Relaxed structures: P21/c Co2Al9(001) on P6/mmm YCu5(0001)

3 cells of Co2Al9(001) on 5 of YCu5(0001), with [110] along [1-100]; the film is strained by −0.7% and −4.7% in the plane and +1.9% along its normal. The learned potential PET-MAD placed the film on the substrate, for up to three pairs of terminations. DFT then relaxed up to 6 Å on each side of the interface, with the rest of the substrate held and the rest of the film rigid, and the same atoms of each slab alone.

The interface (81 Al, 18 Co, 75 Cu and 15 Y atoms), relaxed in r2SCAN+rVV10:
189
Lattice="0 8.6514 0 -12.4872 -4.3257 0 0 0 38.4" pbc="T T F"
Cu -9.992 -2.882 7.634
Cu -7.492 -1.44 7.634
Cu -7.495 1.443 7.634
Cu -2.5 1.444 7.634
Cu -9.989 2.886 7.634
Cu -4.995 2.886 7.634
Cu 0 2.886 7.634
Cu -4.997 5.769 7.634
Cu -0.002 5.769 7.634
Cu -2.497 7.211 7.634
Y -9.993 0.001 7.863
Y -4.998 0.001 7.863
Y -0.003 0.001 7.863
Y -7.495 4.327 7.863
Y -2.501 4.327 7.863
Cu -8.741 -2.162 9.649
Cu -7.493 0 9.649
Cu -2.498 0 9.649
Cu -11.239 2.164 9.649
Cu -6.244 2.164 9.649
Cu -1.249 2.163 9.649
Cu -9.99 4.326 9.649
Cu -4.995 4.326 9.649
Cu 0 4.326 9.649
Cu -3.746 6.489 9.649
Cu -11.237 -2.161 9.65
Cu -6.242 -2.161 9.65
Cu -8.74 2.164 9.65
Cu -3.745 2.164 9.65
Cu -1.247 6.49 9.65
Cu -9.989 -2.883 11.65
Cu -7.491 1.443 11.65
Cu -2.496 1.443 11.65
Cu -4.994 5.768 11.65
Cu 0.001 5.768 11.65
Cu -7.492 -1.441 11.65
Y -9.99 0.001 11.7
Y -4.995 0.001 11.7
Y 0 0.001 11.7
Cu -9.99 2.884 11.65
Cu -4.995 2.884 11.65
Cu 0 2.884 11.65
Y -7.493 4.327 11.7
Y -2.498 4.327 11.7
Cu -2.498 7.21 11.65
Cu -7.503 -0.002 13.647
Cu -2.481 -0.043 13.649
Cu -3.736 2.141 13.64
Cu -1.227 2.139 13.637
Cu -6.26 2.16 13.562
Cu -4.996 4.349 13.626
Cu -3.731 6.492 13.647
Cu -11.22 -2.154 13.663
Cu -8.744 -2.156 13.689
Cu -6.246 -2.144 13.671
Cu -12.473 -0.005 13.684
Cu -11.249 2.182 13.679
Cu -8.761 2.173 13.657
Cu -9.991 4.355 13.67
Cu -1.246 6.463 13.661
Cu -5.122 2.866 15.498
Cu -2.418 1.327 15.578
Cu -7.406 1.476 15.57
Cu -10.024 2.985 15.65
Y -2.481 4.275 15.635
Cu -4.95 5.836 15.628
Cu -10.02 -2.859 15.736
Cu -12.475 -1.528 15.655
Cu -7.49 -1.4 15.691
Y -9.997 0.031 15.701
Y -7.516 4.406 15.738
Cu -0.027 5.798 15.691
Cu -2.458 7.134 15.698
Y -4.983 -0.008 15.834
Y -12.466 4.295 16.065
Cu -3.764 2.254 17.319
Cu -5.034 4.29 17.434
Cu -8.683 2.188 17.455
Cu -7.443 0.145 17.635
Cu -0.099 4.257 17.608
Cu -6.185 -2.128 17.726
Cu -2.744 -0.117 17.677
Cu -11.094 2.036 17.691
Cu -1.375 2.068 17.688
Cu -6.241 2.269 17.691
Cu -11.284 -2.165 17.796
Cu -8.813 -1.931 17.793
Cu -3.597 6.222 17.807
Cu -9.755 4.426 17.878
Cu -1.126 6.58 17.904
Al -2.526 3.92 18.926
Al -9.816 0.244 19.004
Al -7.513 4.957 19.083
Al -4.802 -1.03 19.48
Al -1.209 0.288 19.506
Al -3.744 1.336 19.466
Al -11.371 3.631 19.555
Al -7.479 -0.93 19.695
Al -12.338 1.087 19.716
Al -8.819 2.83 19.735
Al -0.189 2.821 19.738
Al -4.912 4.834 19.684
Al -10.13 -2.551 20.011
Al -6.331 1.684 20.078
Al -2.381 6.374 20.129
Co -10.492 1.867 21.013
Co -2.098 2.02 20.979
Co -6.274 6.204 21.023
Al -11.039 -0.321 21.593
Al -4.228 2.823 21.629
Al -7.036 4.034 21.59
Al -2.906 -0.115 21.704
Al -8.408 1.003 21.782
Al -0.067 1.129 21.841
Al -1.519 4.173 21.76
Al -0.058 7.092 21.774
Al -8.333 -1.724 21.898
Al -5.678 -0.287 21.919
Al -9.844 4.007 21.953
Al -4.245 5.523 22.046
Co -10.452 -2.422 22.494
Co -6.313 1.943 22.492
Co -2.138 6.345 22.532
Al -10.454 1.915 23.52
Al -2.119 2.055 23.503
Al -6.316 6.274 23.567
Al -12.146 -1.304 23.891
Al -3.842 -1.288 23.95
Al -4.613 1.22 23.886
Al -8.002 2.998 23.882
Al -5.454 3.712 23.936
Al -0.491 5.529 23.942
Al -9.595 -0.627 23.974
Al -8.844 5.493 24.006
Al -1.288 8.074 23.966
Al -11.335 -3.898 24.278
Al -7.132 0.447 24.277
Al -2.975 4.767 24.302
Co -11.285 0.458 25.343
Co -2.96 0.458 25.343
Co -7.122 4.784 25.343
Al -7.79 -1.648 25.907
Al -9.21 1.351 25.927
Al -0.885 1.351 25.927
Al -11.952 2.678 25.907
Al -3.627 2.678 25.907
Al -5.048 5.676 25.927
Al -10.555 -1.665 26.217
Al -5.022 -0.252 26.229
Al -6.392 2.661 26.217
Al -9.184 4.074 26.229
Al -0.86 4.074 26.229
Al -2.23 6.987 26.217
Co -11.321 -3.828 26.792
Co -7.158 0.498 26.792
Co -2.996 4.823 26.792
Al -11.393 0.494 27.827
Al -3.068 0.494 27.827
Al -7.23 4.82 27.827
Al -8.933 -0.329 28.09
Al -4.77 3.997 28.09
Al -0.608 8.322 28.09
Al -12.293 -2.074 28.269
Al -6.483 -1.226 28.262
Al -8.131 2.252 28.269
Al -10.646 3.099 28.262
Al -2.321 3.099 28.262
Al -3.968 6.578 28.269
Al -9.771 -2.968 28.521
Al -5.609 1.358 28.521
Al -1.446 5.683 28.521
Co -9.914 1.342 29.59
Co -1.589 1.342 29.59
Co -5.752 5.667 29.59
Al -10.396 -0.857 30.346
Al -6.234 3.468 30.346
Al -2.071 7.794 30.346
Al -7.822 -2.696 30.488
Al -11.984 1.629 30.488
Al -3.659 1.629 30.488
Al -12.141 -3.549 30.663
Al -5.326 -0.941 30.711
Al -7.978 0.777 30.663
Al -9.489 3.385 30.711
Al -1.164 3.385 30.711
Al -3.816 5.102 30.663
Co -9.982 -3.053 30.846
Co -5.82 1.273 30.846
Co -1.657 5.599 30.846

The strained slab of P21/c Co2Al9(001) alone (81 Al and 18 Co atoms), relaxed in r2SCAN+rVV10:
99
Lattice="0 8.6514 0 -12.4872 -4.3257 0 0 0 25.6" pbc="T T F"
Al -9.559 0.119 7.141
Al -1.235 0.119 7.141
Al -12.196 1.026 7.1
Al -3.872 1.026 7.1
Al -5.397 4.444 7.141
Al -8.034 5.352 7.1
Al -7.146 -0.619 7.16
Al -11.309 3.706 7.16
Al -2.984 3.706 7.16
Al -4.508 -1.443 7.274
Al -8.671 2.883 7.274
Al -0.346 2.883 7.274
Al -10.458 -2.443 7.749
Al -6.296 1.882 7.749
Al -2.133 6.208 7.749
Co -10.447 1.907 8.487
Co -2.122 1.907 8.487
Co -6.285 6.233 8.487
Al -8.387 -1.628 9.312
Al -11.211 -0.246 9.303
Al -2.886 -0.246 9.303
Al -4.225 2.698 9.312
Al -7.049 4.08 9.303
Al -0.062 7.024 9.312
Al -8.385 1.083 9.444
Al -0.06 1.083 9.444
Al -4.222 5.409 9.444
Al -5.619 -0.257 9.483
Al -9.781 4.069 9.483
Al -1.457 4.069 9.483
Co -10.468 -2.384 10.175
Co -6.306 1.941 10.175
Co -2.144 6.267 10.175
Al -10.444 1.956 11.1
Al -2.119 1.956 11.1
Al -6.282 6.282 11.1
Al -12.164 -1.329 11.541
Al -3.839 -1.329 11.541
Al -8.002 2.997 11.541
Al -9.598 -0.611 11.564
Al -4.621 1.201 11.551
Al -5.436 3.714 11.564
Al -8.784 5.527 11.551
Al -0.459 5.527 11.551
Al -1.274 8.04 11.564
Al -11.292 -3.894 11.891
Al -7.13 0.432 11.891
Al -2.967 4.758 11.891
Co -11.271 0.458 12.956
Co -2.946 0.458 12.956
Co -7.108 4.784 12.956
Al -7.776 -1.648 13.52
Al -9.196 1.351 13.54
Al -0.872 1.351 13.54
Al -11.938 2.678 13.52
Al -3.613 2.678 13.52
Al -5.034 5.676 13.54
Al -10.541 -1.665 13.83
Al -5.008 -0.252 13.842
Al -6.379 2.661 13.83
Al -9.171 4.074 13.842
Al -0.846 4.074 13.842
Al -2.216 6.987 13.83
Co -11.307 -3.828 14.406
Co -7.144 0.498 14.406
Co -2.982 4.823 14.406
Al -11.379 0.494 15.441
Al -3.054 0.494 15.441
Al -7.216 4.82 15.441
Al -8.919 -0.329 15.704
Al -4.756 3.997 15.704
Al -0.594 8.322 15.704
Al -12.279 -2.074 15.882
Al -6.469 -1.226 15.875
Al -8.117 2.252 15.882
Al -10.632 3.099 15.875
Al -2.307 3.099 15.875
Al -3.955 6.578 15.882
Al -9.757 -2.968 16.134
Al -5.595 1.358 16.134
Al -1.432 5.683 16.134
Co -9.9 1.342 17.203
Co -1.575 1.342 17.203
Co -5.738 5.667 17.203
Al -10.382 -0.857 17.959
Al -6.22 3.468 17.959
Al -2.058 7.794 17.959
Al -7.808 -2.696 18.102
Al -11.97 1.629 18.102
Al -3.646 1.629 18.102
Al -12.127 -3.549 18.276
Al -5.312 -0.941 18.324
Al -7.964 0.777 18.276
Al -9.475 3.385 18.324
Al -1.15 3.385 18.324
Al -3.802 5.102 18.276
Co -9.968 -3.053 18.46
Co -5.806 1.273 18.46
Co -1.643 5.599 18.46

The interface (81 Al, 18 Co, 75 Cu and 15 Y atoms), relaxed in r2SCAN+rVV10:
189
Lattice="0 8.6514 0 -12.4872 -4.3257 0 0 0 38.4" pbc="T T F"
Cu -11.244 -2.165 7.629
Cu -8.743 -2.163 7.631
Cu -6.249 -2.165 7.629
Cu -7.497 0.002 7.631
Cu -2.502 0.002 7.631
Cu -11.241 2.163 7.631
Cu -8.746 2.161 7.629
Cu -6.246 2.163 7.631
Cu -3.752 2.161 7.629
Cu -1.251 2.163 7.631
Cu -9.994 4.327 7.631
Cu -4.999 4.327 7.631
Cu -0.004 4.328 7.631
Cu -3.749 6.488 7.631
Cu -1.254 6.487 7.629
Y -9.991 0 9.502
Y -4.996 0 9.502
Y -0.001 0 9.502
Y -7.493 4.326 9.502
Y -2.498 4.326 9.502
Cu -9.991 -2.882 9.575
Cu -7.491 -1.441 9.575
Cu -7.494 1.444 9.575
Cu -2.499 1.444 9.575
Cu -9.989 2.885 9.575
Cu -4.994 2.885 9.575
Cu 0.001 2.885 9.575
Cu -4.997 5.77 9.575
Cu -0.002 5.77 9.575
Cu -2.496 7.211 9.575
Cu -11.239 -2.163 11.56
Cu -8.742 -2.164 11.558
Cu -6.245 -2.163 11.56
Cu -7.495 0 11.558
Cu -2.501 0 11.558
Cu -11.239 2.162 11.558
Cu -8.742 2.163 11.56
Cu -6.244 2.162 11.558
Cu -3.747 2.163 11.56
Cu -1.249 2.162 11.558
Cu -9.993 4.326 11.558
Cu -4.998 4.326 11.558
Cu -0.003 4.326 11.558
Cu -3.747 6.487 11.558
Cu -1.25 6.489 11.56
Y -7.492 4.324 13.448
Y -2.485 4.326 13.373
Y -9.993 0.004 13.474
Y -5.008 -0.001 13.463
Y -12.477 4.319 13.523
Cu -9.981 -2.88 13.586
Cu -12.473 -1.465 13.554
Cu -7.506 -1.452 13.584
Cu -12.484 1.449 13.566
Cu -2.511 1.433 13.586
Cu -7.498 1.459 13.574
Cu -9.974 2.882 13.586
Cu -4.978 2.873 13.581
Cu -4.996 5.777 13.557
Cu -2.495 7.217 13.58
Cu -12.458 -0.032 15.512
Cu -1.207 2.117 15.547
Cu -5.098 4.352 15.509
Cu -3.778 6.528 15.524
Cu -11.248 -2.186 15.592
Cu -8.749 -2.148 15.614
Cu -6.247 -2.132 15.585
Cu -7.439 0.021 15.554
Cu -2.442 0 15.626
Cu -3.759 2.126 15.575
Cu -11.23 2.153 15.585
Cu -8.723 2.155 15.585
Cu -6.244 2.174 15.6
Cu -10.028 4.33 15.584
Cu -1.22 6.502 15.558
Y -2.579 4.289 16.961
Y -9.913 -0.04 17.254
Y -4.832 0.056 17.329
Y -7.631 4.369 17.253
Y -12.46 4.236 17.538
Cu -9.95 2.857 17.627
Cu -5.113 3.06 17.63
Cu -0.003 5.635 17.569
Cu -2.516 7.064 17.606
Cu -10.117 -2.885 17.714
Cu -7.325 -1.287 17.669
Cu -7.402 1.38 17.712
Cu -2.338 1.579 17.689
Cu -0.038 2.905 17.661
Cu -5.072 5.748 17.654
Co -3.661 4.482 19.42
Al -2.174 0.026 19.545
Al -10.976 1.74 19.486
Al -1.576 5.752 19.466
Al -8.417 -2.24 19.585
Al -4.101 2.145 19.578
Al -11.117 -1.678 19.688
Al -5.97 4.449 19.71
Al -6.525 -0.004 19.808
Co -9.044 0.071 19.848
Al -8.241 2.364 19.799
Al -1.554 3.109 19.778
Al -10.279 4.287 19.837
Al -4.212 6.724 19.798
Co -12.241 0.201 20.624
Co -0.295 7.348 20.593
Co -4.209 0.164 20.774
Co -8.027 4.47 20.8
Al -3.832 4.581 21.773
Al -12.173 -3.829 21.901
Al -10.387 -0.412 21.926
Al -2.235 -0.567 22.013
Al -8.001 0.438 21.995
Al -9.687 -2.999 22.125
Al -7.187 -2.25 22.069
Al -3.012 1.963 22.078
Al -1.347 5.59 22.121
Al -5.576 1.35 22.2
Al -11.314 2.063 22.172
Al -6.418 3.907 22.31
Al -0.484 3.08 22.469
Al -4.737 -1.261 22.59
Al -8.883 3.099 22.598
Co -0.536 7.407 23.51
Co -8.874 -1.242 23.578
Co -4.682 3.068 23.58
Al -9.607 0.965 24.149
Al -1.231 0.974 24.094
Al -2.571 3.903 24.108
Al -5.323 5.308 24.143
Al -6.788 -0.445 24.218
Al -10.935 3.955 24.181
Al -10.94 -1.947 24.355
Al -12.309 0.941 24.428
Al -3.962 0.924 24.414
Al -6.757 2.294 24.431
Al -8.091 5.251 24.396
Al -2.6 6.677 24.356
Co -4.709 -1.231 25.042
Co -8.871 3.094 25.042
Co -0.546 3.094 25.042
Al -8.965 -1.213 26.104
Al -4.803 3.112 26.104
Al -0.64 7.438 26.104
Al -6.486 -2.12 26.374
Al -10.648 2.205 26.374
Al -2.323 2.205 26.374
Al -12.344 -2.97 26.458
Al -5.698 0.498 26.472
Al -8.181 1.356 26.458
Al -9.861 4.824 26.472
Al -1.536 4.824 26.472
Al -4.019 5.681 26.458
Al -11.532 -0.4 26.847
Al -3.208 -0.4 26.847
Al -7.37 3.926 26.847
Co -7.446 -0.401 27.805
Co -11.609 3.925 27.805
Co -3.284 3.925 27.805
Al -8.189 -2.574 28.491
Al -9.567 0.331 28.526
Al -1.242 0.331 28.526
Al -12.351 1.752 28.491
Al -4.026 1.752 28.491
Al -5.404 4.657 28.526
Al -10.891 -2.571 28.691
Al -5.378 -1.248 28.658
Al -6.729 1.754 28.691
Al -9.54 3.078 28.658
Al -1.216 3.078 28.658
Al -2.566 6.08 28.691
Co -11.633 -0.4 29.459
Co -3.308 -0.4 29.459
Co -7.471 3.925 29.459
Al -7.489 -0.386 30.241
Al -11.652 3.939 30.241
Al -3.327 3.939 30.241
Al -5.065 0.556 30.728
Al -10.753 1.409 30.747
Al -2.428 1.409 30.747
Al -9.227 4.881 30.728
Al -0.902 4.881 30.728
Al -6.59 5.735 30.747
Al -9.874 -1.26 30.816
Al -5.712 3.065 30.816
Al -1.549 7.391 30.816
Al -12.466 -2.142 30.915
Al -8.303 2.184 30.915
Al -4.141 6.509 30.915

The strained slab of P21/c Co2Al9(001) alone (81 Al and 18 Co atoms), relaxed in r2SCAN+rVV10:
99
Lattice="0 8.6514 0 -12.4872 -4.3257 0 0 0 25.6" pbc="T T F"
Al -1.526 5.771 6.997
Al -10.859 1.649 7.074
Al -4.025 2.232 7.092
Co -3.604 4.523 7.121
Al -8.508 -2.236 7.15
Al -11.067 -1.508 7.207
Al -5.947 4.5 7.221
Al -1.812 0.408 7.252
Al -1.502 3.17 7.441
Al -4.059 6.758 7.376
Co -8.975 0.06 7.529
Al -8.232 2.316 7.536
Al -6.458 -0.056 7.564
Al -10.46 4.32 7.565
Co -0.236 7.334 8.163
Co -12.202 0.245 8.293
Co -4.128 0.225 8.279
Co -8.035 4.483 8.335
Al -3.823 4.574 9.388
Al -12.233 -3.808 9.522
Al -2.26 -0.623 9.547
Al -7.241 -2.198 9.63
Al -10.369 -0.412 9.56
Al -8.005 0.473 9.68
Al -5.548 1.403 9.733
Al -2.978 1.965 9.666
Al -1.349 5.586 9.702
Al -9.71 -3.003 9.768
Al -11.324 2.064 9.797
Al -6.431 3.96 9.88
Al -4.795 -1.199 10.131
Al -0.453 3.109 10.128
Al -8.896 3.124 10.21
Co -0.564 7.425 11.111
Co -8.888 -1.237 11.233
Co -4.702 3.087 11.172
Al -1.262 0.979 11.711
Al -2.578 3.899 11.706
Al -5.322 5.336 11.733
Al -6.792 -0.445 11.835
Al -9.636 0.974 11.784
Al -10.961 3.958 11.803
Al -2.624 6.682 11.931
Al -10.953 -1.944 11.99
Al -3.995 0.946 12.008
Al -12.342 0.965 12.043
Al -6.773 2.302 12.006
Al -8.087 5.266 12.004
Co -4.723 -1.215 12.648
Co -8.886 3.111 12.648
Co -0.561 3.111 12.648
Al -8.98 -1.197 13.71
Al -4.817 3.129 13.71
Al -0.655 7.454 13.71
Al -6.5 -2.104 13.98
Al -10.663 2.222 13.98
Al -2.338 2.222 13.98
Al -12.358 -2.953 14.064
Al -5.713 0.514 14.078
Al -8.196 1.372 14.064
Al -9.875 4.84 14.078
Al -1.551 4.84 14.078
Al -4.034 5.698 14.064
Al -11.547 -0.384 14.452
Al -3.222 -0.384 14.452
Al -7.385 3.942 14.452
Co -7.461 -0.384 15.411
Co -11.623 3.941 15.411
Co -3.298 3.941 15.411
Al -8.203 -2.557 16.096
Al -9.582 0.347 16.132
Al -1.257 0.347 16.132
Al -12.366 1.768 16.096
Al -4.041 1.768 16.096
Al -5.419 4.673 16.132
Al -10.906 -2.555 16.297
Al -5.393 -1.231 16.264
Al -6.743 1.771 16.297
Al -9.555 3.094 16.264
Al -1.23 3.095 16.264
Al -2.581 6.096 16.297
Co -11.648 -0.384 17.065
Co -3.323 -0.384 17.065
Co -7.485 3.942 17.065
Al -7.504 -0.37 17.847
Al -11.666 3.956 17.847
Al -3.342 3.956 17.847
Al -5.079 0.572 18.334
Al -9.242 4.898 18.334
Al -0.917 4.898 18.334
Al -9.889 -1.244 18.421
Al -10.767 1.426 18.353
Al -2.442 1.426 18.353
Al -5.726 3.082 18.421
Al -6.605 5.751 18.353
Al -1.564 7.407 18.421
Al -12.48 -2.126 18.521
Al -8.318 2.2 18.521
Al -4.156 6.526 18.521

The interface (81 Al, 18 Co, 75 Cu and 15 Y atoms), relaxed in r2SCAN+rVV10:
189
Lattice="0 8.6514 0 -12.4872 -4.3257 0 0 0 36" pbc="T T F"
Cu -9.992 -2.882 6.505
Cu -7.492 -1.44 6.504
Cu -7.495 1.443 6.505
Cu -2.5 1.444 6.505
Cu -9.989 2.886 6.504
Cu -4.995 2.886 6.504
Cu 0 2.886 6.504
Cu -4.997 5.769 6.505
Cu -0.002 5.769 6.505
Cu -2.497 7.211 6.504
Y -9.993 0.001 6.733
Y -4.998 0.001 6.733
Y -0.003 0.001 6.733
Y -7.495 4.327 6.733
Y -2.501 4.327 6.733
Cu -11.237 -2.161 8.521
Cu -8.741 -2.162 8.52
Cu -6.242 -2.161 8.521
Cu -7.493 0 8.519
Cu -2.498 0 8.519
Cu -11.239 2.164 8.52
Cu -8.74 2.164 8.521
Cu -6.244 2.164 8.52
Cu -3.745 2.164 8.521
Cu -1.249 2.163 8.52
Cu -9.99 4.326 8.519
Cu -4.995 4.326 8.519
Cu 0 4.326 8.519
Cu -3.746 6.489 8.52
Cu -1.247 6.49 8.521
Cu -9.989 -2.883 10.52
Cu -7.492 -1.441 10.521
Cu -7.491 1.443 10.52
Cu -2.496 1.443 10.52
Cu -9.99 2.884 10.521
Cu -4.995 2.884 10.521
Cu 0 2.884 10.521
Cu -4.994 5.768 10.52
Cu 0.001 5.768 10.52
Cu -2.498 7.21 10.521
Y -9.99 0.001 10.57
Y -4.995 0.001 10.57
Y 0 0.001 10.57
Y -7.493 4.327 10.57
Y -2.498 4.327 10.57
Cu -11.219 -2.181 12.511
Cu -6.249 -2.121 12.507
Cu -12.483 -0.038 12.518
Cu -7.507 0.038 12.54
Cu -2.485 -0.036 12.517
Cu -3.754 2.136 12.538
Cu -1.245 2.12 12.536
Cu -11.232 2.155 12.526
Cu -8.736 2.183 12.518
Cu -6.26 2.172 12.48
Cu -9.979 4.347 12.539
Cu -4.999 4.33 12.518
Cu -3.723 6.486 12.488
Cu -1.244 6.462 12.513
Cu -8.749 -2.135 12.55
Cu -4.951 5.864 14.421
Cu -12.427 -1.555 14.491
Cu -7.494 -1.357 14.523
Cu -2.502 1.321 14.509
Cu -7.446 1.556 14.538
Cu -5.11 2.844 14.469
Cu -9.96 2.923 14.496
Cu -0.029 5.695 14.48
Cu -2.475 7.136 14.532
Cu -10.001 -2.855 14.604
Y -9.983 0.006 14.65
Y -12.469 4.253 14.641
Y -7.516 4.438 14.607
Y -4.971 0.019 14.659
Y -2.497 4.226 14.699
Cu -5.05 4.426 16.28
Cu -6.103 -2.003 16.443
Cu -11.28 2.162 16.399
Cu -3.824 2.197 16.401
Cu -0.14 4.15 16.428
Cu -7.337 0.138 16.509
Cu -1.226 1.934 16.464
Cu -8.851 2.071 16.494
Cu -2.582 -0.177 16.636
Cu -9.856 4.309 16.634
Cu -3.646 6.292 16.572
Cu -1.214 6.333 16.627
Cu -11.208 -2.164 16.695
Cu -8.675 -2.081 16.673
Cu -6.412 2.549 16.751
Al -0.393 -0.089 17.881
Co -2.319 3.807 17.862
Al -7.162 5.033 17.896
Al -9.242 0.052 17.997
Al -4.65 -0.863 18.302
Al -12.081 0.985 18.408
Al -2.731 1.518 18.418
Al -4.549 3.595 18.414
Co -6.989 -1.203 18.587
Co -10.975 3.087 18.6
Al -10.266 -3.126 18.746
Al -6.565 1.155 18.722
Al -0.348 2.706 18.657
Al -8.696 2.976 18.739
Al -2.492 5.855 18.769
Co -10.845 -0.838 19.404
Co -2.445 -0.577 19.354
Co -6.566 3.431 19.462
Al -5.74 5.64 20.275
Al -0.414 7.176 20.271
Al -8.782 -1.315 20.37
Al -10.086 1.232 20.442
Al -2.418 3.642 20.374
Al -6.365 -0.499 20.744
Al -3.996 0.518 20.75
Al -1.433 1.03 20.828
Al -10.57 3.831 20.777
Al -8.123 4.72 20.776
Al -12.466 0.274 20.928
Al -5.016 3.054 21.049
Al -11.438 -2.195 21.245
Al -7.486 2.087 21.227
Al -3.158 6.621 21.218
Co -7.372 -2.168 22.173
Co -11.535 2.143 22.232
Co -3.208 2.179 22.221
Al -5.255 -1.482 22.846
Al -8.084 0.004 22.817
Al -1.113 2.998 22.811
Al -12.281 4.333 22.786
Al -3.777 4.434 22.773
Al -9.428 2.905 22.886
Al -9.401 -2.896 23.012
Al -6.55 4.357 23.008
Al -1.09 5.822 23.037
Al -10.781 0.022 23.057
Al -2.485 0.046 23.108
Al -5.243 1.305 23.059
Co -11.513 -2.157 23.696
Co -7.351 2.169 23.696
Co -3.188 6.494 23.696
Al -7.445 -2.139 24.758
Al -11.607 2.187 24.758
Al -3.282 2.187 24.758
Al -9.127 1.28 25.028
Al -0.803 1.28 25.028
Al -4.965 5.605 25.028
Al -4.178 -0.428 25.126
Al -6.661 0.43 25.113
Al -8.34 3.898 25.126
Al -0.015 3.898 25.126
Al -10.823 4.756 25.113
Al -2.499 4.756 25.113
Al -10.012 -1.326 25.501
Al -5.849 3 25.501
Al -1.687 7.326 25.501
Co -5.926 -1.326 26.459
Co -10.088 2.999 26.459
Co -1.763 2.999 26.459
Al -10.831 0.826 27.145
Al -2.506 0.826 27.145
Al -6.668 5.152 27.145
Al -8.046 -0.595 27.18
Al -12.209 3.731 27.18
Al -3.884 3.731 27.18
Al -12.182 -2.173 27.312
Al -5.208 0.829 27.346
Al -8.02 2.152 27.312
Al -9.371 5.154 27.346
Al -1.046 5.154 27.346
Al -3.858 6.478 27.312
Co -10.113 -1.326 28.113
Co -5.95 3 28.113
Co -1.788 7.325 28.113
Al -5.969 -1.312 28.895
Al -10.131 3.014 28.895
Al -1.807 3.014 28.895
Al -11.869 -0.37 29.382
Al -3.544 -0.37 29.382
Al -9.232 0.484 29.401
Al -0.907 0.484 29.401
Al -7.707 3.956 29.382
Al -5.07 4.809 29.401
Al -8.354 -2.186 29.47
Al -4.191 2.14 29.47
Al -0.029 6.465 29.47
Al -10.945 -3.068 29.569
Al -6.783 1.258 29.569
Al -2.62 5.584 29.569
